Relaxed structures: amorphous SiO2/HfO2 with an oxide layer of 50% Ga and 50% Te

Each slab has the added oxide between SiO2 below and HfO2 above. Learned potentials melted, quenched and relaxed it. DFT then relaxed only its middle, for up to 12 steps.

A slab (Ga4Hf24O110Si24Te4), relaxed in r2SCAN:
166
Lattice="10.5 0 0 0 10.5 0 0 0 29" pbc="T T F"
O 4.413 2.258 5.047
O 3.94 5.146 5.097
O 2.058 3.404 5.236
O 4.41 7.723 5.351
O 5.436 10.142 5.438
O 2.868 0.084 5.507
O 1.858 6.798 5.506
Si 3.628 3.621 5.581
O 9.622 7.086 5.555
O 0.536 1.276 5.744
O 7.02 7.79 5.713
Si 4.308 0.776 5.795
Si 3.434 6.524 5.833
O 0.703 9.109 5.925
Si 5.616 8.594 6.002
O 10.113 3.799 6.076
Si 0.883 2.815 6.165
O 7.891 5.193 6.185
Si 0.564 7.515 6.183
Si 1.424 10.497 6.244
Si 8.194 6.815 6.306
Si 8.693 3.921 6.85
O 8.135 2.381 6.897
O 3.928 3.719 7.17
O 4.317 1.161 7.387
O 3.536 6.479 7.443
O 5.439 8.671 7.619
O 1.507 2.741 7.681
O 0.491 7.145 7.779
O 1.609 0.13 7.866
O 6.822 0.281 7.915
O 8.406 7.182 7.887
Si 4.563 2.6 8.124
Si 7.302 1.797 8.181
O 6.127 2.892 8.222
O 8.848 4.271 8.41
Si 1.221 1.483 8.668
Si 9.74 7.282 8.825
Si 6.03 9.64 8.769
O 10.134 1.633 8.899
Si 3.43 6.557 9.056
O 2.69 7.949 9.534
O 9.754 8.759 9.524
O 4.084 2.747 9.615
O 6.805 8.439 9.634
O 7.775 1.679 9.728
O 2.494 5.367 9.705
O 4.915 6.552 9.784
Si 8.785 4.843 9.916
O 9.852 6.085 9.903
O 5.06 10.312 9.895
O 1.859 1.682 10.145
O 7.339 5.606 10.087
Si 9.283 1.879 10.252
Si 6.419 6.968 10.273
O 9.212 3.468 10.774
Si 3.15 2.394 10.853
Si 9.946 9.44 11.001
O 9.753 0.577 11.134
Si 2.357 8.204 11.103
Si 2.11 5.176 11.307
O 0.961 8.967 11.419
Si 4.612 10.316 11.48
O 2.947 3.779 11.67
O 3.52 9.135 11.738
O 3.874 1.262 11.757
O 2.505 6.73 11.835
O 6.607 7.293 11.88
O 0.731 4.926 12.044
O 8.829 8.85 11.979
O 5.789 10.156 12.55
O 8.943 6.282 12.57
Si 8.06 7.582 12.631
Te 6.35 2 13.353
O 7.808 0.878 13.779
Hf 10.239 5.223 13.806
Te 4.428 7.232 13.786
O 9.647 3.334 14.227
O 7.681 8.135 14.15
O 7.068 3.457 14.319
O 5.287 5.685 14.393
Hf 6.513 9.885 14.627
O 5.475 1.171 14.809
O 2.854 7.143 14.834
O 10.392 7.464 14.914
O 5.002 8.626 14.888
O 1.164 5.025 15.078
O 8.593 5.703 15.074
Ga 6.805 5.123 15.271
Te 8.78 2.774 15.787
Te 1.097 8.526 15.893
Ga 2.419 5.76 16.055
Hf 8.455 7.473 16.058
O 7.345 9.327 16.418
O 7.373 3.88 16.688
O 6.849 6.429 16.69
O 3.661 4.726 16.776
O 10.052 3.595 16.935
O 9.999 8.868 16.959
O 1.704 7.272 17.175
Ga 7.078 10.007 18.146
O 1.376 0.295 18.184
O 5.603 0.528 18.206
O 8.906 6.231 18.18
O 8.721 0.414 18.416
Hf 6.975 5.042 18.373
O 5.193 6.128 18.521
Ga 10.339 9.93 18.572
Hf 10.301 4.532 18.674
Hf 3.745 4.59 18.687
O 1.712 5.317 18.672
O 5.608 3.606 19.027
O 3.221 2.707 19.116
O 8.404 3.724 19.243
O 7.044 8.503 19.337
O 0.288 2.887 19.64
O 3.386 8.253 19.561
O 0.021 8.356 19.592
Hf 1.798 1.431 19.73
Hf 5.126 1.686 19.682
Hf 1.783 7.09 19.749
Hf 8.844 1.865 19.906
Hf 8.766 7.298 19.911
Hf 5.149 7.462 19.902
O 7.1 6.04 20.296
O 10.418 0.525 20.384
O 3.541 0.568 20.395
O 7.014 1.048 20.375
O 3.502 5.874 20.39
O 10.359 5.914 20.356
O 1.745 1.865 21.978
O 5.246 1.862 21.976
O 8.747 1.862 21.976
O 1.745 7.115 21.985
O 5.245 7.113 21.98
O 8.75 7.112 21.983
O 1.748 4.589 22.178
O 5.246 4.588 22.177
O 8.749 4.587 22.176
O 1.748 9.837 22.175
O 5.248 9.836 22.173
O 8.752 9.835 22.175
Hf 7 0.45 22.46
Hf -0.001 0.452 22.462
Hf 3.498 0.452 22.461
Hf 3.497 5.703 22.468
Hf 6.999 5.701 22.467
Hf 10.498 5.703 22.47
Hf 1.747 3.115 23.564
Hf 5.247 3.113 23.562
Hf 8.748 3.113 23.562
Hf 1.748 8.368 23.568
Hf 5.248 8.366 23.564
Hf 8.75 8.365 23.566
O 3.5 1.821 23.931
O 6.998 1.821 23.93
O 10.495 1.82 23.935
O 3.503 7.072 23.94
O 6.995 7.073 23.935
O 10.496 7.07 23.944
O 3.496 4.261 23.991
O 6.998 4.261 23.989
O 10.498 4.26 23.992
O 0 9.512 23.991
O 3.497 9.514 23.988
O 6.999 9.513 23.987

A slab (Ga4Hf24O110Si24Te4), relaxed in r2SCAN:
166
Lattice="10.5 0 0 0 10.5 0 0 0 30" pbc="T T F"
O 0.461 9.756 5.48
O 0.655 1.933 5.585
O 9.621 7.134 5.675
O 3.019 0.403 5.913
O 9.746 4.379 5.979
Si 1.363 0.512 6.089
Si 9.87 8.713 6.173
O 8.379 9.39 6.163
Si 10.28 2.947 6.57
Si 9.252 5.818 6.623
O 5.738 10.232 6.592
O 7.651 5.815 7.028
O 3.642 8.702 7.031
Si 4.124 10.233 6.97
O 8.962 2.128 7.108
O 4.944 6.432 7.106
Si 7.14 9.61 7.22
O 2.16 6.698 7.569
O 0.056 8.493 7.626
O 1.25 0.537 7.706
Si 3.674 7.267 7.741
Si 6.43 6.566 7.821
O 0.745 3.134 7.886
O 6.796 8.162 7.884
O 10.139 5.967 7.979
Si 0.728 7.141 8.222
O 7.773 0.113 8.334
O 4.055 0.388 8.463
Si 8.644 1.46 8.56
Si 0.999 1.764 8.742
O 10.062 1.267 9.332
O 6.143 5.999 9.342
O 3.961 7.389 9.336
O 7.892 2.359 9.697
Si 3.655 1.136 9.837
O 1.012 7.449 9.773
O 2.089 1.548 9.864
O 4.257 2.599 10.221
Si 4.858 6.409 10.248
O 3.916 5.161 10.57
O 4.056 0.08 10.988
Si 8.477 2.647 11.199
O 9.906 3.396 11.187
Si 3.66 3.737 11.258
Si 0.807 7.178 11.344
O 0.332 5.668 11.528
O 2.079 3.639 11.606
O 5.342 7.098 11.614
O 7.244 3.458 11.908
O 10.146 8.186 11.855
Si 0.578 4.161 12.028
O 8.72 1.358 12.165
O 2.155 7.388 12.214
O 7.536 8.526 12.161
Si 4.593 0.225 12.504
O 5.811 1.28 12.593
O 4.632 3.629 12.554
Si 6.085 8.036 12.681
Si 6.031 2.872 12.83
Si 8.987 8.479 12.909
O 0.718 0.905 13.002
O 5.122 9.29 13.021
O 3.389 0.759 13.428
Si 9.641 0.907 13.414
O 0.265 4.06 13.607
O 9.246 9.857 13.707
Si 1.909 0.519 14.047
Te 2.933 6.952 13.988
O 8.886 7.301 14.048
O 2.719 5.119 14.062
O 6.28 7.171 14.053
O 6.484 3.092 14.368
O 1.816 9.451 14.453
O 9.408 1.772 14.786
Te 8.118 4.215 15.01
O 1.203 6.884 15.002
Ga 1.1 4.806 15.073
Si 7.578 7.335 15.051
O 1.741 1.539 15.286
Ga 1.025 8.553 15.836
O 7.503 8.756 15.755
O 7.67 5.968 15.988
O 9.768 4.293 16.108
O 3.709 6.847 16.066
O 4.782 3.13 16.41
Te 6.04 1.762 16.532
O 1.603 3.769 16.517
Hf 10.374 2.178 16.576
O 7.542 3.416 16.661
Hf 2.944 2.364 16.904
O 10.339 9.368 16.871
Ga 8.54 9.518 17.073
O 4.35 0.731 17.181
Te 4.114 8.275 17.152
O 2.308 8.944 17.185
O 8.842 0.907 17.392
O 1.345 1.256 17.67
Hf 8.697 4.95 18.26
O 10.204 6.221 18.251
O 6.395 1.436 18.438
O 7.536 8.765 18.358
O 9.826 3.099 18.508
Ga 1.26 10.105 18.511
O 3.448 2.681 18.844
O 3.871 7.394 18.775
Hf 8.338 1.595 19.292
Hf 4.572 0.914 19.42
O 7.451 3.556 19.369
O 7.392 6.202 19.398
O 0.38 8.72 19.48
O 2.893 10.137 19.619
O 10.483 0.829 19.777
O 5.399 9.691 20.019
Hf 0.289 6.549 20.085
O 1.603 4.801 20.206
Hf 7.109 8.391 20.177
O 9.466 4.976 20.406
O 8.145 10.282 20.395
Hf 0.204 3.217 20.467
Hf 3.723 8.431 20.509
Hf 3.417 3.735 20.556
O 5.035 4.84 20.601
Hf 6.932 4.809 20.757
Hf 9.994 9.764 20.881
O 4.96 2.103 20.952
O 1.984 7.432 21.047
O 9.034 7.737 21.004
O 1.907 2.345 21.104
O 8.957 2.328 21.105
O 5.442 7.449 21.084
O 0.121 3.536 22.667
O 3.619 3.537 22.664
O 7.12 3.538 22.664
O 0.124 8.788 22.66
O 3.622 8.787 22.662
O 7.124 8.789 22.661
O 0.121 1.009 22.86
O 3.621 1.01 22.857
O 7.123 1.012 22.858
O 0.118 6.26 22.861
O 3.622 6.261 22.86
O 7.119 6.26 22.859
Hf 1.87 2.124 23.148
Hf 5.372 2.125 23.146
Hf 8.873 2.125 23.15
Hf 1.87 7.374 23.144
Hf 5.371 7.376 23.145
Hf 8.869 7.374 23.147
Hf 3.62 4.788 24.249
Hf 7.118 4.788 24.249
Hf 0.121 10.036 24.248
Hf 3.621 10.038 24.246
Hf 7.122 10.039 24.246
Hf 0.12 4.788 24.25
O 1.871 3.492 24.621
O 5.37 3.492 24.619
O 8.872 3.493 24.621
O 1.87 8.742 24.616
O 5.373 8.744 24.617
O 8.871 8.743 24.618
O 1.871 0.683 24.674
O 5.37 0.684 24.671
O 8.87 0.685 24.676
O 1.87 5.934 24.672
O 5.37 5.934 24.673
O 8.867 5.934 24.675

A slab (Ga4Hf24O110Si24Te4), relaxed in r2SCAN:
166
Lattice="10.5 0 0 0 10.5 0 0 0 30" pbc="T T F"
O 3.448 8.718 5.485
O 0.634 7.739 5.64
O 6.03 9.548 5.615
O 8.596 8.468 5.973
O 4.009 0.845 6.081
O 7.993 0.663 6.246
Si 2.166 7.961 6.211
Si 4.506 9.771 6.196
O 9.42 3.087 6.365
O 2.666 6.396 6.437
Si 7.485 9.611 6.387
O 3.148 3.468 6.548
O 9.349 5.873 6.456
Si 9.773 7.464 6.529
O 10.472 0.589 6.631
Si 9.185 1.55 6.924
Si 3.411 1.947 7.144
Si 2.521 4.906 7.145
Si 9.834 4.478 7.17
O 0.948 4.583 7.319
O 1.863 9.152 7.325
Si 1.078 0.036 7.686
O 2.069 1.305 7.802
O 4.611 9.432 7.794
O 7.209 9.273 7.95
O 10.144 7.732 8.106
O 4.399 2.02 8.441
O 8.902 1.745 8.524
O 3.348 5.159 8.502
O 9.188 4.302 8.659
Si 5.838 8.989 8.748
O 0.243 10.16 9.026
O 5.655 7.423 9.137
Si 0.106 8.596 9.439
Si 9.194 2.93 9.563
O 3.036 0.515 10.02
Si 3.923 1.88 10.004
Si 3.23 4.872 10.097
O 1.639 8.474 10.052
O 5.69 9.779 10.156
O 0.038 2.402 10.305
O 3.159 3.276 10.29
Si 5.815 6.578 10.551
O 8.085 3.297 10.671
O 4.586 5.531 10.709
O 7.231 5.796 10.744
O 9.54 8.4 10.667
O 1.873 5.487 10.751
Si 2.307 9.793 10.799
O 4.998 1.776 11.22
O 1.101 0.091 11.54
Si 8.229 4.72 11.461
O 9.821 5.11 11.477
Si 0.512 1.635 11.644
Si 5.119 9.21 11.586
O 5.708 7.712 11.723
O 3.494 9.144 11.685
Si 0.814 5.614 11.976
O 1.605 2.551 12.335
Si 9.712 8.077 12.266
O 0.53 7.171 12.391
O 9.744 1.376 12.668
Si 5.221 1.327 12.777
O 5.604 10.218 12.755
O 8.382 7.323 12.9
O 7.803 4.413 12.979
O 6.588 2.006 13.336
O 1.459 4.999 13.321
O 9.923 9.312 13.274
O 3.956 1.589 13.742
Si 10.105 0.307 13.838
Ga 2.238 2.143 13.954
Si 7.125 3.376 14.003
O 1.058 0.681 14.446
O 5.752 7.165 14.477
Te 7.5 7.799 14.59
O 5.916 4.055 14.761
O 8.929 0.294 15.015
O 8.378 2.985 15.07
Te 0.81 5.213 15.23
O 1.712 3.405 15.29
Ga 5.965 5.63 15.627
O 7.865 6.282 15.609
O 2.269 6.237 15.787
Te 2.701 9.975 15.923
Te 8.43 1.558 16.32
O 1.3 8.88 16.549
O 2.561 1.2 16.71
O 10.149 1.764 16.975
Ga 1.387 2.707 16.998
O 3.811 8.787 17.032
O 0.451 4.614 17.116
O 5.032 5.349 17.069
Ga 2.367 7.37 17.267
O 1.005 7.079 18.65
O 3.53 6.868 18.688
O 8.877 10.383 18.722
O 1.212 2.834 18.794
O 3.734 3.367 18.833
O 8.976 6.943 18.755
O 6.118 10.434 18.786
O 6.247 3.307 18.866
O 9.088 3.387 18.893
O 6.089 7.042 18.914
O 3.672 0.021 18.974
Hf 4.913 5.113 18.993
Hf 10.051 5.224 18.984
O 0.864 10.356 19.01
Hf 4.801 8.72 19.095
Hf 10.079 8.695 19.213
Hf 10.092 1.543 19.285
Hf 4.846 1.679 19.288
Hf 7.469 6.916 20.344
Hf 7.435 10.383 20.336
Hf 2.347 3.4 20.388
Hf 7.556 3.436 20.369
Hf 2.252 6.866 20.37
Hf 2.276 10.432 20.424
O 8.625 5.205 20.515
O 3.354 8.602 20.544
O 8.588 1.604 20.636
O 0.833 5.124 20.583
O 3.393 5.183 20.563
O 8.611 8.67 20.598
O 3.407 1.703 20.759
O 6.13 5.146 20.769
O 0.803 8.54 20.837
O 6.059 8.737 20.816
O 0.838 1.643 20.905
O 6.088 1.609 20.859
O 1.976 3.402 22.499
O 7.225 3.392 22.5
O 1.978 6.89 22.494
O 7.227 6.894 22.497
O 1.977 10.393 22.498
O 7.228 10.388 22.499
O 4.7 3.391 22.693
O 9.948 3.396 22.69
O 4.702 6.891 22.69
O 9.951 6.894 22.687
O 4.702 10.39 22.69
O 9.953 10.397 22.693
Hf 0.566 1.647 22.983
Hf 5.817 1.641 22.984
Hf 0.569 5.145 22.98
Hf 5.817 5.143 22.983
Hf 0.569 8.643 22.978
Hf 5.82 8.641 22.983
Hf 3.232 3.393 24.081
Hf 8.482 3.393 24.083
Hf 3.233 6.891 24.079
Hf 8.485 6.892 24.08
Hf 3.233 10.39 24.081
Hf 8.483 10.391 24.082
O 1.941 8.642 24.45
O 1.939 1.649 24.452
O 4.379 1.639 24.506
O 7.189 1.642 24.453
O 9.63 1.644 24.508
O 1.94 5.149 24.456
O 4.382 5.141 24.507
O 7.192 5.146 24.453
O 9.633 5.144 24.506
O 4.382 8.641 24.507
O 7.192 8.643 24.457
O 9.633 8.642 24.503

A slab (Ga4Hf24O110Si24Te4), relaxed in r2SCAN:
166
Lattice="10.5 0 0 0 10.5 0 0 0 29" pbc="T T F"
O 6.463 9.793 5.106
O 0.962 0.732 5.16
O 8.982 10.395 5.167
O 8.366 7.775 5.344
O 3.79 0.089 5.388
O 9.45 2.54 5.408
O 7.145 3.904 5.487
O 9.337 5.275 5.717
Si 7.912 9.303 5.685
Si 9.97 1.032 5.767
O 4.889 5.607 5.79
O 4.597 8.189 5.834
Si 5.062 9.721 5.944
Si 2.286 0.317 6.024
O 4.737 3.018 6.03
Si 8.681 3.822 6.055
Si 5.747 4.28 6.222
Si 9.066 6.73 6.399
Si 4.341 6.861 6.695
O 0.046 7.358 6.729
O 1.889 9.407 6.735
O 2.49 1.681 6.897
O 2.732 6.909 7.04
Si 3.699 2.698 7.22
Si 1.471 7.931 7.293
O 7.829 9.237 7.319
O 9.979 0.842 7.383
O 5.452 10.163 7.483
O 8.748 3.639 7.675
O 8.011 6.479 7.659
O 3.157 4.156 7.76
O 6.177 4.528 7.773
O 5.326 6.929 8.005
O 4.516 2.015 8.439
O 0.675 4.201 8.399
Si 6.609 5.971 8.379
Si 6.807 9.943 8.373
O 7.715 0.686 8.901
Si 9.358 0.769 8.884
O 1.186 8.065 8.878
Si 9.724 3.712 8.972
Si 2.164 4.166 9.054
O 9.751 2.188 9.595
O 6.23 9.133 9.647
O 9.921 9.938 9.657
Si 3.758 1.789 9.84
O 3.106 0.294 9.9
O 2.475 2.777 9.862
O 6.912 6.056 9.914
O 9.351 4.764 10.14
Si 0.271 8.602 10.089
O 2.47 5.293 10.182
O 9.845 7.405 10.711
O 4.841 1.993 11.017
O 1.391 9.105 11.18
Si 5.742 9.227 11.161
Si 9.45 5.901 11.311
Si 2.7 10.026 11.256
O 4.832 4.974 11.4
Si 3.269 5.064 11.609
Ga 6.341 5.993 11.621
O 4.085 9.153 11.576
O 6.387 0.046 11.819
O 6.052 7.895 11.976
Si 5.829 1.533 12.217
O 0.117 5.434 12.337
O 8.106 5.787 12.263
O 2.55 0.599 12.451
O 7.039 2.544 12.531
O 2.565 3.917 12.503
O 2.993 6.53 12.47
Ga 1.319 6.259 13.35
Hf 4.398 7.651 13.448
O 4.912 1.285 13.537
Te 8.767 2.916 13.492
O 5.785 6.213 13.64
Si 3.407 0.724 13.847
O 0.842 7.914 13.91
O 8.25 7.998 13.924
Ga 1.939 3.367 14.121
O 3.538 9.655 14.335
O 8.732 1.43 14.554
Hf 7.556 6.148 14.618
O 7.997 4.166 14.657
O 2.036 5.204 14.749
O 2.721 1.857 14.755
O 0.275 3.19 14.929
Te 9.794 8.437 14.911
O 3.68 7.24 15.217
Te 7.133 0.257 15.615
O 9.534 6.728 15.741
Ga 2.684 8.748 15.896
O 5.679 9.617 16.109
O 6.551 6.471 16.203
O 1.263 9.866 16.193
Si 2.351 5.744 16.282
O 1.636 7.182 16.681
O 8.374 9.809 16.706
Hf 0.015 3.207 16.913
O 3.746 5.319 16.953
O 6.721 1.348 17.145
O 1.22 4.839 17.143
O 9.369 1.611 17.443
O 3.754 8.581 17.509
O 9.192 4.69 17.587
Hf 5.113 6.727 17.582
Hf 0.08 10.399 17.659
O 4.216 1.285 17.775
Hf 10.409 6.46 17.82
O 1.307 1.955 17.892
O 9.883 8.43 17.906
Te 5.073 3.234 17.997
Hf 5.31 10.016 18.068
O 6.366 8.128 18.367
O 6.008 5.125 18.476
Hf 8.048 1.447 19.009
O 1.542 10.04 18.999
Hf 2.712 1.252 19.136
Hf 8.143 8.637 19.061
O 6.585 2.901 19.157
Hf 7.898 4.735 19.164
Hf 2.555 8.151 19.232
O 1.119 6.835 19.314
O 6.838 10.329 19.322
O 8.796 6.612 19.382
O 3.884 3.116 19.475
O 4.093 6.906 19.502
O 9.336 10.342 19.52
O 9.099 3.155 19.64
O 3.965 10.098 19.643
O 2.792 1.444 21.24
O 8.045 1.45 21.226
O 2.793 4.934 21.247
O 8.045 4.946 21.226
O 2.795 8.432 21.239
O 8.047 8.444 21.223
O 0.07 1.446 21.435
O 5.316 1.446 21.423
O 0.071 4.944 21.438
O 5.318 4.944 21.429
O 0.073 8.447 21.43
O 5.319 8.442 21.419
Hf 4.198 3.194 21.725
Hf 9.454 3.196 21.717
Hf 4.2 6.692 21.724
Hf 9.456 6.696 21.713
Hf 4.202 10.193 21.717
Hf 9.457 10.196 21.715
Hf 1.538 1.442 22.826
Hf 6.786 1.447 22.808
Hf 1.536 4.941 22.83
Hf 6.79 4.947 22.811
Hf 1.538 8.441 22.824
Hf 6.789 8.446 22.805
O 2.829 3.187 23.204
O 5.637 3.196 23.245
O 8.076 3.2 23.183
O 2.828 6.691 23.199
O 5.638 6.699 23.245
O 8.077 6.7 23.177
O 2.829 10.188 23.187
O 5.638 10.196 23.238
O 8.076 10.197 23.175
O 0.386 3.193 23.255
O 0.385 6.697 23.251
O 0.386 10.194 23.252

A slab (Ga4Hf24O110Si24Te4), relaxed in r2SCAN:
166
Lattice="10.5 0 0 0 10.5 0 0 0 30" pbc="T T F"
O 3.967 4.629 5.495
O 3.258 1.998 5.731
O 1.226 3.705 5.787
O 4.621 7.228 5.828
Si 2.859 3.557 6.09
O 6.643 5.344 6.158
Si 5.016 5.669 6.242
O 9.304 4.615 6.538
O 6.356 9.007 6.493
O 3.869 9.921 6.547
O 9.648 1.973 6.559
O 8.404 7.239 6.596
O 8.76 9.915 6.72
Si 10.417 3.417 6.769
Si 4.815 8.59 6.762
Si 8.084 5.656 6.923
Si 3.644 0.997 6.977
Si 7.81 8.662 7.125
Si 8.967 0.831 7.508
O 5.014 1.647 7.566
O 2.965 3.715 7.702
O 4.716 5.544 7.82
O 2.458 1.23 8.12
O 7.546 1.38 8.066
O 0.539 3.223 8.288
O 4.599 8.04 8.292
O 2.336 6.853 8.476
O 8.011 5.58 8.552
Si 6.07 1.26 8.713
Si 2.073 2.758 8.654
Si 3.93 6.607 8.718
O 9.85 0.458 8.802
O 7.625 8.585 8.758
O 5.637 10.237 9.082
O 10.43 6.488 9.276
O 0.984 8.976 9.367
Si 1.225 7.384 9.561
Si 8.959 5.994 9.85
Si 6.618 9.226 9.836
O 5.97 2.161 10.024
Si 0.214 10.246 9.986
O 2.616 3.221 10.111
O 4.29 6.184 10.231
O 1.198 0.925 10.561
O 5.629 8.318 10.711
O 8.272 7.159 10.792
O 7.517 10.138 10.825
O 9.118 4.744 10.867
O 1.635 7.115 11.101
Si 4.985 7.032 11.422
O 10.091 9.612 11.379
Si 6.052 2.317 11.621
Si 3.122 3.495 11.625
O 10.043 2.524 11.73
Si 0.907 1.71 11.966
O 4.669 3.124 11.96
O 7.398 3.109 11.984
Si 8.93 3.669 12.081
O 2.785 4.968 12.165
O 6.209 6.275 12.155
Si 7.556 7.197 12.261
Si 2.414 6.524 12.382
Si 7.257 10.227 12.434
O 6.102 0.908 12.503
O 2.177 2.527 12.51
O 3.815 7.367 12.485
O 7.071 8.656 12.832
Si 10.067 10.015 12.97
O 8.612 0.198 13.174
O 0.721 0.631 13.161
O 8.633 6.612 13.273
O 9.206 4.096 13.605
O 1.576 6.715 13.749
O 10.404 8.856 14.066
Te 1.578 8.32 14.925
O 6.919 4.937 14.963
Te 8.636 5.741 14.967
Te 5.197 2.762 15.131
O 6.836 10.089 15.25
O 9.707 1.136 15.459
O 3.783 1.604 15.594
Te 10.459 2.838 15.603
O 7.801 7.271 15.812
O 5.009 7.132 16.014
O 6.597 2.128 16.18
Ga 5.809 5.569 16.35
O 0.881 7.39 16.345
Hf 7.991 0.71 16.389
O 8.968 3.602 16.45
O 4.667 4.062 16.375
Hf 6.39 8.521 16.381
O 1.536 9.813 16.648
Hf 2.987 0.575 17.112
O 1.054 2.389 17.114
O 4.56 9.82 17.159
O 7.854 9.575 17.561
O 6.783 5.247 17.929
O 8.745 1.652 18.206
Hf 1.072 8.448 18.296
Hf 8.069 3.687 18.478
O 9.825 7.343 18.505
O 2.883 7.423 18.453
O 6.136 7.86 18.467
O 3.178 1.992 18.584
O 2.984 4.545 18.577
O 6.2 2.673 18.698
O 10.05 4.328 18.697
Hf 1.36 3.45 18.894
Hf 4.363 8.771 18.917
Ga 4.542 3.503 18.996
Ga 8.58 8.832 19.109
O 10.273 9.829 19.128
O 2.548 10.007 19.067
Hf 6.465 6.314 19.83
Hf 9.638 1.024 19.953
O 4.865 5.082 20.009
Hf 9.955 6.016 20.027
Hf 2.937 6.096 20.021
O 4.896 10.37 20.037
Hf 6.44 1.184 20.087
O 8.079 5.062 20.056
Ga 3.233 0.918 20.208
O 7.944 10.333 20.182
O 1.005 2.044 20.308
O 1.247 4.954 20.356
O 1.156 7.506 20.37
O 8.14 7.585 20.447
O 8.149 2.433 20.492
O 4.57 7.521 20.52
O 4.576 2.341 20.579
O 2.88 1.144 22.125
O 6.376 1.146 22.123
O 9.875 1.144 22.12
O 2.879 6.394 22.123
O 6.373 6.395 22.125
O 9.878 6.393 22.12
O 2.88 3.671 22.316
O 6.374 3.672 22.317
O 9.879 3.669 22.315
O 2.88 8.921 22.316
O 6.375 8.923 22.314
O 9.877 8.921 22.315
Hf 1.13 2.555 22.603
Hf 4.627 2.554 22.607
Hf 8.126 2.556 22.605
Hf 1.128 7.807 22.602
Hf 4.628 7.804 22.605
Hf 8.127 7.807 22.604
Hf 2.879 5.141 23.706
Hf 6.376 5.14 23.709
Hf 9.879 5.141 23.703
Hf 2.88 10.39 23.707
Hf 6.378 10.392 23.707
Hf 9.879 10.394 23.704
O 1.124 1.187 24.077
O 4.631 1.185 24.083
O 8.13 1.185 24.079
O 1.131 3.993 24.13
O 4.626 3.991 24.138
O 8.127 3.991 24.131
O 1.125 6.435 24.073
O 4.628 6.434 24.081
O 8.129 6.432 24.074
O 1.13 9.245 24.128
O 4.628 9.242 24.134
O 8.127 9.243 24.13
